Relaxed structures from a DFT study of SiClOH adsorbed on Ru/Si-terminated CsCl-type RuSi(110)

They can include metastable forms and reference structures, such as a clean host or a free molecule. Learned potentials proposed many of the starting structures, and made any amorphous part.

A slab (ClHORu32Si33), relaxed in rev-vdW-DF2 with the first 32 atoms held:
68
Lattice="10.1525 0 0 -3.3842 9.5719 0 0 0 22.5" pbc="T T F"
Ru 0.846 1.196 6
Si 3.384 1.196 6
Ru 5.922 1.196 6
Si 8.46 1.196 6
Si 0 3.59 6
Ru 2.538 3.59 6
Si 5.076 3.59 6
Ru 7.614 3.59 6
Ru -0.846 5.982 6
Si 1.692 5.982 6
Ru 4.23 5.982 6
Si 6.768 5.982 6
Si -1.692 8.375 6
Ru 0.846 8.375 6
Si 3.384 8.375 6
Ru 5.922 8.375 6
Si 0 0 8.072
Ru 2.538 0 8.072
Si 5.076 0 8.072
Ru 7.614 0 8.072
Ru -0.846 2.393 8.072
Si 1.692 2.393 8.072
Ru 4.23 2.393 8.072
Si 6.768 2.393 8.072
Si -1.692 4.786 8.072
Ru 0.846 4.786 8.072
Si 3.384 4.786 8.072
Ru 5.922 4.786 8.072
Ru -2.538 7.179 8.072
Si 0 7.179 8.072
Ru 2.538 7.179 8.072
Si 5.076 7.179 8.072
Ru 0.86 1.184 10.112
Ru 5.91 1.209 10.11
Ru 2.555 3.581 10.112
Ru 7.612 3.592 10.088
Ru -0.848 5.985 10.088
Ru 4.233 5.981 10.088
Ru 0.83 8.384 10.11
Ru 5.926 8.374 10.088
Si 3.384 1.197 10.22
Si 8.461 1.197 10.181
Si -0.012 3.598 10.177
Si 5.097 3.619 10.154
Si 1.692 5.982 10.181
Si 6.769 5.983 10.187
Si -1.712 8.347 10.155
Si 3.397 8.367 10.177
Ru 9.284 2.399 12.123
Ru 0.834 4.805 12.123
Ru 5.916 4.779 12.124
Ru -2.532 7.188 12.125
Ru 2.55 7.161 12.123
Ru 4.252 9.567 12.123
Ru 2.553 0.018 12.209
Si 1.631 2.437 12.188
Ru 4.221 2.374 12.207
Si 1.753 9.529 12.185
Si 0.018 0.016 12.31
Si 6.751 2.378 12.311
Si 3.376 4.765 12.309
Si 8.456 4.789 12.272
Si 0.01 7.202 12.311
Si 5.08 7.176 12.274
Si 3.382 1.201 14.158
O 2.312 1.964 15.167
Cl 4.696 0.274 15.524
H 2.457 1.872 16.124

A slab (ClHORu32Si33), relaxed in rev-vdW-DF2 with the first 32 atoms held:
68
Lattice="10.1525 0 0 -3.3842 9.5719 0 0 0 22.5" pbc="T T F"
Ru 0.846 1.196 6
Si 3.384 1.196 6
Ru 5.922 1.196 6
Si 8.46 1.196 6
Si 0 3.59 6
Ru 2.538 3.59 6
Si 5.076 3.59 6
Ru 7.614 3.59 6
Ru -0.846 5.982 6
Si 1.692 5.982 6
Ru 4.23 5.982 6
Si 6.768 5.982 6
Si -1.692 8.375 6
Ru 0.846 8.375 6
Si 3.384 8.375 6
Ru 5.922 8.375 6
Si 0 0 8.072
Ru 2.538 0 8.072
Si 5.076 0 8.072
Ru 7.614 0 8.072
Ru -0.846 2.393 8.072
Si 1.692 2.393 8.072
Ru 4.23 2.393 8.072
Si 6.768 2.393 8.072
Si -1.692 4.786 8.072
Ru 0.846 4.786 8.072
Si 3.384 4.786 8.072
Ru 5.922 4.786 8.072
Ru -2.538 7.179 8.072
Si 0 7.179 8.072
Ru 2.538 7.179 8.072
Si 5.076 7.179 8.072
Ru 0.859 1.183 10.11
Ru 5.91 1.208 10.11
Ru 2.555 3.582 10.11
Ru 7.611 3.591 10.089
Ru -0.849 5.986 10.089
Ru 4.232 5.981 10.089
Ru 0.831 8.383 10.11
Ru 5.925 8.374 10.089
Si 3.387 1.195 10.22
Si 8.459 1.197 10.183
Si -0.014 3.599 10.177
Si 5.097 3.618 10.155
Si 1.691 5.984 10.183
Si 6.768 5.982 10.188
Si -1.712 8.346 10.155
Si 3.395 8.367 10.178
Ru 9.288 2.401 12.125
Ru 0.832 4.801 12.124
Ru 5.914 4.776 12.125
Ru -2.532 7.189 12.125
Ru 2.549 7.161 12.124
Ru 4.251 9.567 12.124
Ru 2.551 0.015 12.206
Si 1.636 2.433 12.162
Ru 4.22 2.374 12.206
Si 1.748 9.533 12.193
Si 0.016 0.017 12.309
Si 6.753 2.377 12.313
Si 3.374 4.765 12.31
Si 8.456 4.789 12.275
Si 0.009 7.199 12.313
Si 5.081 7.175 12.271
Si 3.364 1.207 14.179
H 1.635 2.426 14.984
O 2.386 1.901 15.316
Cl 4.709 0.261 15.462

A slab (ClHORu32Si33), relaxed in rev-vdW-DF2 with the first 32 atoms held:
68
Lattice="10.1525 0 0 -3.3842 9.5719 0 0 0 22.5" pbc="T T F"
Ru 0.846 1.196 6
Si 3.384 1.196 6
Ru 5.922 1.196 6
Si 8.46 1.196 6
Si 0 3.59 6
Ru 2.538 3.59 6
Si 5.076 3.59 6
Ru 7.614 3.59 6
Ru -0.846 5.982 6
Si 1.692 5.982 6
Ru 4.23 5.982 6
Si 6.768 5.982 6
Si -1.692 8.375 6
Ru 0.846 8.375 6
Si 3.384 8.375 6
Ru 5.922 8.375 6
Si 0 0 8.072
Ru 2.538 0 8.072
Si 5.076 0 8.072
Ru 7.614 0 8.072
Ru -0.846 2.393 8.072
Si 1.692 2.393 8.072
Ru 4.23 2.393 8.072
Si 6.768 2.393 8.072
Si -1.692 4.786 8.072
Ru 0.846 4.786 8.072
Si 3.384 4.786 8.072
Ru 5.922 4.786 8.072
Ru -2.538 7.179 8.072
Si 0 7.179 8.072
Ru 2.538 7.179 8.072
Si 5.076 7.179 8.072
Ru 0.845 1.198 10.082
Ru 5.914 1.199 10.094
Ru 2.543 3.59 10.095
Ru 7.616 3.589 10.082
Ru -0.847 5.988 10.095
Ru 4.189 6.011 10.132
Ru 0.887 8.346 10.132
Ru 5.928 8.368 10.094
Si 3.382 1.201 10.182
Si 8.465 1.203 10.173
Si -0.003 3.585 10.179
Si 5.078 3.585 10.183
Si 1.673 5.956 10.177
Si 6.773 5.982 10.182
Si -1.697 8.376 10.183
Si 3.401 8.398 10.177
Ru 2.533 0.006 12.114
Ru 7.626 0.016 12.117
Ru 4.226 2.394 12.139
Ru 9.303 2.388 12.121
Ru 0.835 4.77 12.124
Ru 5.929 4.782 12.115
Ru -2.537 7.176 12.139
Si 5.07 0.018 12.24
Si 3.395 4.773 12.242
Si -0.016 7.185 12.243
Si 5.095 7.178 12.241
Si 0.007 0.005 12.291
Si 1.683 2.378 12.287
Si 6.77 2.401 12.292
Si 8.45 4.773 12.287
Ru 2.535 7.175 12.265
Si 2.56 7.207 14.514
H 3.775 8.966 15.112
O 3.279 8.248 15.554
Cl 1.654 5.886 15.803

A slab (ClHORu32Si33), relaxed in rev-vdW-DF2 with the first 32 atoms held:
68
Lattice="10.1525 0 0 -3.3842 9.5719 0 0 0 22.5" pbc="T T F"
Ru 0.846 1.196 6
Si 3.384 1.196 6
Ru 5.922 1.196 6
Si 8.46 1.196 6
Si 0 3.59 6
Ru 2.538 3.59 6
Si 5.076 3.59 6
Ru 7.614 3.59 6
Ru -0.846 5.982 6
Si 1.692 5.982 6
Ru 4.23 5.982 6
Si 6.768 5.982 6
Si -1.692 8.375 6
Ru 0.846 8.375 6
Si 3.384 8.375 6
Ru 5.922 8.375 6
Si 0 0 8.072
Ru 2.538 0 8.072
Si 5.076 0 8.072
Ru 7.614 0 8.072
Ru -0.846 2.393 8.072
Si 1.692 2.393 8.072
Ru 4.23 2.393 8.072
Si 6.768 2.393 8.072
Si -1.692 4.786 8.072
Ru 0.846 4.786 8.072
Si 3.384 4.786 8.072
Ru 5.922 4.786 8.072
Ru -2.538 7.179 8.072
Si 0 7.179 8.072
Ru 2.538 7.179 8.072
Si 5.076 7.179 8.072
Ru 0.842 1.198 10.089
Ru 5.939 1.189 10.11
Ru 2.535 3.593 10.089
Ru 7.617 3.588 10.089
Ru -0.844 5.981 10.089
Ru 4.215 5.99 10.11
Ru 0.86 8.362 10.11
Ru 5.91 8.387 10.11
Si 3.37 1.207 10.177
Si 8.482 1.225 10.155
Si 0 3.59 10.188
Si 5.076 3.591 10.183
Si 1.673 5.954 10.155
Si 6.779 5.975 10.178
Si -1.693 8.376 10.183
Si 3.386 8.373 10.22
Ru 2.519 0.008 12.125
Ru 4.216 2.408 12.125
Ru 9.299 2.385 12.125
Ru 0.853 4.798 12.125
Ru 5.933 4.768 12.124
Ru -2.518 7.175 12.124
Si 5.02 0.04 12.163
Si 5.131 7.139 12.192
Ru 2.552 7.196 12.208
Ru 4.221 9.555 12.205
Si 1.688 2.397 12.275
Si 6.758 2.372 12.31
Si -1.687 4.782 12.271
Si 3.394 4.806 12.315
Si 0.016 7.196 12.31
Si 6.753 9.557 12.313
Si 3.368 8.39 14.18
H 5.026 0.041 14.989
O 2.389 9.081 15.317
Cl 4.715 7.445 15.462

A slab (ClHORu32Si33), relaxed in rev-vdW-DF2 with the first 32 atoms held:
68
Lattice="10.1525 0 0 -3.3842 9.5719 0 0 0 22.5" pbc="T T F"
Ru 0.846 1.196 6
Si 3.384 1.196 6
Ru 5.922 1.196 6
Si 8.46 1.196 6
Si 0 3.59 6
Ru 2.538 3.59 6
Si 5.076 3.59 6
Ru 7.614 3.59 6
Ru -0.846 5.982 6
Si 1.692 5.982 6
Ru 4.23 5.982 6
Si 6.768 5.982 6
Si -1.692 8.375 6
Ru 0.846 8.375 6
Si 3.384 8.375 6
Ru 5.922 8.375 6
Si 0 0 8.072
Ru 2.538 0 8.072
Si 5.076 0 8.072
Ru 7.614 0 8.072
Ru -0.846 2.393 8.072
Si 1.692 2.393 8.072
Ru 4.23 2.393 8.072
Si 6.768 2.393 8.072
Si -1.692 4.786 8.072
Ru 0.846 4.786 8.072
Si 3.384 4.786 8.072
Ru 5.922 4.786 8.072
Ru -2.538 7.179 8.072
Si 0 7.179 8.072
Ru 2.538 7.179 8.072
Si 5.076 7.179 8.072
Ru 0.85 1.194 10.088
Ru 5.906 1.205 10.112
Ru 2.551 3.577 10.11
Ru 7.601 3.602 10.112
Ru -0.849 5.984 10.088
Ru 4.247 5.974 10.11
Ru 0.844 8.378 10.088
Ru 5.925 8.373 10.088
Si 3.363 1.167 10.154
Si 8.473 1.188 10.178
Si 0 3.589 10.181
Si 5.077 3.589 10.22
Si 1.68 5.991 10.177
Si 6.789 6.012 10.155
Si -1.692 8.375 10.187
Si 3.385 8.376 10.181
Ru 2.544 0.007 12.125
Ru -0.823 2.388 12.123
Ru 0.825 4.791 12.123
Ru 2.527 7.198 12.122
Ru 7.608 7.17 12.125
Ru 4.242 9.553 12.123
Si 6.83 2.35 12.187
Ru 4.24 2.412 12.207
Si 3.324 4.829 12.184
Ru 5.908 4.769 12.209
Si 5.085 0.021 12.309
Si 1.71 2.409 12.311
Si 8.444 4.77 12.31
Si -0.004 7.181 12.274
Si 5.067 7.157 12.312
Si -3.38 9.569 12.272
Si 5.078 3.584 14.159
O 6.148 2.822 15.167
Cl 3.766 4.515 15.525
H 6.005 2.923 16.124
